Relaxed structures: I41/amd YSi2(001) on P42/nmc HfO2(100)

6 cells of YSi2(001) on 5 of HfO2(100), with [2-10] along [02-1]; the film is strained by +0.8% and −2.8% in the plane and +1.6% along its normal. The learned potential PET-MAD placed the film on the substrate, for up to three pairs of terminations. DFT then relaxed up to 6 Å on each side of the interface, with the rest of the substrate held and the rest of the film rigid, and the same atoms of each slab alone.

The interface (55 Hf, 110 O, 48 Si and 24 Y atoms), relaxed in r2SCAN+rVV10:
237
Lattice="-7.1284 5.1523 0 -3.5642 -10.3046 0 0 0 48" pbc="T T F"
O -8.911 -4.242 7.327
O -5.346 -4.242 7.327
O -1.782 -4.242 7.327
O -5.346 0.911 7.327
O -1.782 0.911 7.327
O -5.348 -6.962 7.393
O -8.912 -1.81 7.393
O -5.348 -1.81 7.393
O -1.783 -1.81 7.393
O -5.348 3.343 7.393
Hf -3.565 -8.258 7.667
Hf -7.129 -3.106 7.667
Hf -3.565 -3.106 7.667
Hf -7.129 2.046 7.667
Hf -3.565 2.046 7.667
Hf -8.91 -5.628 8.932
Hf -5.346 -5.628 8.932
Hf -8.91 -0.476 8.932
Hf -5.346 -0.476 8.932
Hf -1.782 -0.476 8.932
O -3.563 -9.611 9.179
O -7.129 -6.992 9.226
O -3.565 -6.992 9.226
O -7.127 -4.459 9.179
O -3.563 -4.459 9.179
O -7.129 -1.839 9.226
O -3.565 -1.839 9.226
O -7.127 0.693 9.179
O -3.563 0.693 9.179
O -7.129 3.313 9.226
O -8.912 -6.169 10.992
O -5.348 -6.169 10.992
O -8.912 -1.017 10.992
O -5.348 -1.017 10.992
O -1.784 -1.017 10.992
O -5.346 -8.737 11.149
O -8.91 -3.585 11.149
O -5.346 -3.585 11.149
O -1.782 -3.585 11.149
O -5.346 1.568 11.149
Hf -3.562 -7.782 11.159
Hf -7.126 -2.63 11.159
Hf -3.562 -2.63 11.159
Hf -7.126 2.523 11.159
Hf -3.562 2.522 11.159
O -3.564 -9.266 12.832
O -7.128 -6.69 12.832
O -3.564 -6.69 12.832
Hf -8.911 -5.152 12.832
Hf -5.346 -5.152 12.832
Hf -1.782 -5.152 12.832
O -7.128 -4.114 12.832
O -3.564 -4.114 12.832
O -7.128 -1.538 12.832
O -3.564 -1.538 12.832
Hf -5.346 0 12.832
Hf -1.782 0 12.832
O -7.128 1.038 12.832
O -3.564 1.038 12.832
O -7.128 3.614 12.832
O -5.346 -8.767 14.614
Hf -3.564 -7.729 14.614
O -8.911 -6.191 14.614
O -5.346 -6.191 14.614
O -8.911 -3.615 14.614
O -5.346 -3.615 14.614
O -1.782 -3.615 14.614
Hf -7.129 -2.576 14.614
Hf -3.564 -2.576 14.614
O -8.911 -1.038 14.614
O -5.346 -1.038 14.614
O -1.782 -1.038 14.614
O -5.346 1.538 14.614
Hf -7.128 2.576 14.614
Hf -3.564 2.576 14.614
O -3.564 -9.266 16.396
O -7.128 -6.69 16.396
O -3.564 -6.69 16.396
Hf -8.911 -5.152 16.396
Hf -5.346 -5.152 16.396
Hf -1.782 -5.152 16.396
O -7.128 -4.114 16.396
O -3.564 -4.114 16.396
O -7.128 -1.538 16.396
O -3.564 -1.538 16.396
Hf -5.346 0 16.396
Hf -1.782 0 16.396
O -7.128 1.038 16.396
O -3.564 1.038 16.396
O -7.128 3.614 16.396
O -5.346 -8.767 18.178
Hf -3.564 -7.729 18.178
O -8.911 -6.191 18.178
O -5.346 -6.191 18.178
O -8.911 -3.615 18.178
O -5.346 -3.615 18.178
O -1.782 -3.615 18.178
Hf -7.129 -2.576 18.178
Hf -3.564 -2.576 18.178
O -8.911 -1.038 18.178
O -5.346 -1.038 18.178
O -1.782 -1.038 18.178
O -5.346 1.538 18.178
Hf -7.128 2.576 18.178
Hf -3.564 2.576 18.178
O -3.564 -9.266 19.96
O -7.128 -6.69 19.96
O -3.564 -6.69 19.96
Hf -8.911 -5.152 19.96
Hf -5.346 -5.152 19.96
Hf -1.782 -5.152 19.96
O -7.128 -4.114 19.96
O -3.564 -4.114 19.96
O -7.128 -1.538 19.96
O -3.564 -1.538 19.96
Hf -5.346 0 19.96
Hf -1.782 0 19.96
O -7.128 1.038 19.96
O -3.564 1.038 19.96
O -7.128 3.614 19.96
Hf -7.14 -7.694 21.742
Hf -3.606 -7.741 21.742
O -5.289 -6.164 21.73
O -8.927 -3.58 21.65
Hf -7.154 -2.598 21.731
Hf -3.532 -2.623 21.701
O -5.39 -1.082 21.694
O -1.832 -1.022 21.72
Hf -7.117 2.588 21.703
O -5.422 -8.758 21.779
O -8.885 -6.222 21.76
O -5.342 -3.624 21.81
O -1.723 -3.601 21.765
O -8.845 -0.995 21.808
O -5.352 1.491 21.766
O -3.592 -9.313 23.39
O -6.893 -6.697 23.54
O -7.229 -4.195 23.526
O -3.45 -4.149 23.549
O -3.639 -1.532 23.46
Hf -5.357 -0.156 23.47
O -7.252 3.621 23.483
O -3.559 -6.687 23.554
Hf -9.002 -5.272 23.613
Hf -5.335 -5.172 23.636
O -7.058 -1.593 23.605
Hf -1.854 -0.072 23.616
Hf -8.822 -0.085 23.727
O -6.992 1.035 23.791
O -3.785 1.078 23.794
O -5.37 -3.542 25.004
O -5.34 -8.876 25.071
O -5.356 3.631 25.064
Hf -3.632 -7.858 25.183
O -9.059 -3.883 25.223
Hf -7.29 -2.872 25.25
Hf -3.454 -2.706 25.172
O -1.838 -1.31 25.239
Hf -7.106 -7.724 25.302
Hf -7.226 2.589 25.277
O -1.76 -3.831 25.391
O -8.834 -1.335 25.383
O -5.26 -6.308 25.512
O -5.144 -0.879 25.456
O -5.354 1.55 26.353
Si -4.932 -0.02 26.876
Si -9.189 -1.378 27.249
Si -7.78 -4.901 27.591
Si -2.29 1.609 27.62
Y -5.009 -5.911 27.724
Si -4.362 -3.054 27.739
Si -0.689 -1.453 27.751
Y -5.041 2.822 28.639
Y -3.243 -9.233 28.794
Y -1.626 -4.036 28.795
Y -6.938 -2.347 28.901
Y -3.238 -0.649 29.039
Si -5.99 0.254 29.555
Si -2.549 -6.643 29.769
Si -5.882 -8.252 29.881
Si -7.648 -4.915 29.893
Si -4.277 -3.244 29.988
Si -0.535 -1.513 30.016
Si -8.685 -3.171 31.122
Si -5.15 -1.382 31.133
Si -6.801 -6.612 31.184
Si -3.333 -4.975 31.168
Si -1.458 0.288 31.162
Si -6.76 1.847 31.151
Y -9.519 -5.769 32.344
Y -5.982 -4.02 32.349
Y -7.774 -0.62 32.331
Y -4.154 1.115 32.34
Y -4.173 -7.486 32.381
Y -2.404 -2.322 32.359
Si -6.863 -6.614 33.506
Si -3.299 -4.896 33.506
Si -8.645 -3.179 33.506
Si -5.081 -1.461 33.506
Si -1.517 0.256 33.506
Si -6.863 1.973 33.506
Si -3.297 -9.192 34.764
Si -5.079 -5.757 34.764
Si -1.514 -4.04 34.764
Si -6.861 -2.323 34.764
Si -3.297 -0.605 34.764
Si -5.079 2.83 34.764
Y -5.969 -8.335 35.902
Y -2.405 -6.617 35.902
Y -7.752 -4.9 35.902
Y -4.187 -3.182 35.902
Y -0.623 -1.465 35.902
Y -5.969 0.253 35.902
Si -3.294 -9.194 37.089
Si -5.076 -5.759 37.089
Si -1.512 -4.042 37.089
Si -6.858 -2.324 37.089
Si -3.294 -0.607 37.089
Si -5.076 2.828 37.089
Si -4.177 -7.472 38.381
Si -9.524 -5.755 38.381
Si -5.959 -4.037 38.381
Si -2.395 -2.32 38.381
Si -7.741 -0.602 38.381
Si -4.177 1.115 38.381
Y -6.852 -6.614 39.552
Y -3.288 -4.897 39.552
Y -8.634 -3.179 39.552
Y -5.07 -1.462 39.552
Y -1.506 0.256 39.552
Y -6.852 1.973 39.552
Si -4.182 -7.473 40.675
Si -9.528 -5.756 40.675
Si -5.964 -4.039 40.675
Si -2.4 -2.321 40.675
Si -7.746 -0.604 40.675
Si -4.182 1.114 40.675

The strained slab of I41/amd YSi2(001) alone (48 Si and 24 Y atoms), relaxed in r2SCAN+rVV10:
72
Lattice="-7.1284 5.1523 0 -3.5642 -10.3046 0 0 0 26.88" pbc="T T F"
Si -5.957 -8.35 6.925
Si -2.393 -6.632 6.925
Si -7.74 -4.915 6.925
Si -4.175 -3.198 6.925
Si -0.611 -1.48 6.925
Si -5.957 0.237 6.925
Y -3.284 -9.209 8.059
Y -5.066 -5.774 8.059
Y -1.502 -4.056 8.059
Y -6.848 -2.339 8.059
Y -3.284 -0.621 8.059
Y -5.066 2.813 8.059
Si -5.956 -8.35 9.199
Si -2.392 -6.632 9.199
Si -7.739 -4.915 9.199
Si -4.174 -3.197 9.199
Si -0.61 -1.48 9.199
Si -5.956 0.237 9.199
Si -6.85 -6.633 10.476
Si -3.286 -4.916 10.476
Si -8.632 -3.199 10.476
Si -5.068 -1.481 10.476
Si -1.504 0.236 10.476
Si -6.85 1.954 10.476
Y -4.177 -7.491 11.642
Y -9.523 -5.774 11.642
Y -5.959 -4.056 11.642
Y -2.395 -2.339 11.642
Y -7.741 -0.622 11.642
Y -4.177 1.096 11.642
Si -6.851 -6.632 12.805
Si -3.286 -4.914 12.805
Si -8.633 -3.197 12.805
Si -5.069 -1.479 12.805
Si -1.504 0.238 12.805
Si -6.851 1.955 12.805
Si -3.284 -9.21 14.063
Si -5.066 -5.776 14.063
Si -1.502 -4.058 14.063
Si -6.849 -2.341 14.063
Si -3.284 -0.623 14.063
Si -5.066 2.812 14.063
Y -5.957 -8.353 15.201
Y -2.393 -6.635 15.201
Y -7.739 -4.918 15.201
Y -4.175 -3.2 15.201
Y -0.611 -1.483 15.201
Y -5.957 0.234 15.201
Si -3.282 -9.212 16.388
Si -5.064 -5.777 16.388
Si -1.5 -4.06 16.388
Si -6.846 -2.342 16.388
Si -3.282 -0.625 16.388
Si -5.064 2.81 16.388
Si -4.165 -7.49 17.68
Si -9.511 -5.773 17.68
Si -5.947 -4.055 17.68
Si -2.383 -2.338 17.68
Si -7.729 -0.62 17.68
Si -4.165 1.097 17.68
Y -6.84 -6.632 18.851
Y -3.276 -4.915 18.851
Y -8.622 -3.197 18.851
Y -5.058 -1.48 18.851
Y -1.494 0.237 18.851
Y -6.84 1.955 18.851
Si -4.17 -7.492 19.974
Si -9.516 -5.774 19.974
Si -5.952 -4.057 19.974
Si -2.388 -2.339 19.974
Si -7.734 -0.622 19.974
Si -4.17 1.096 19.974
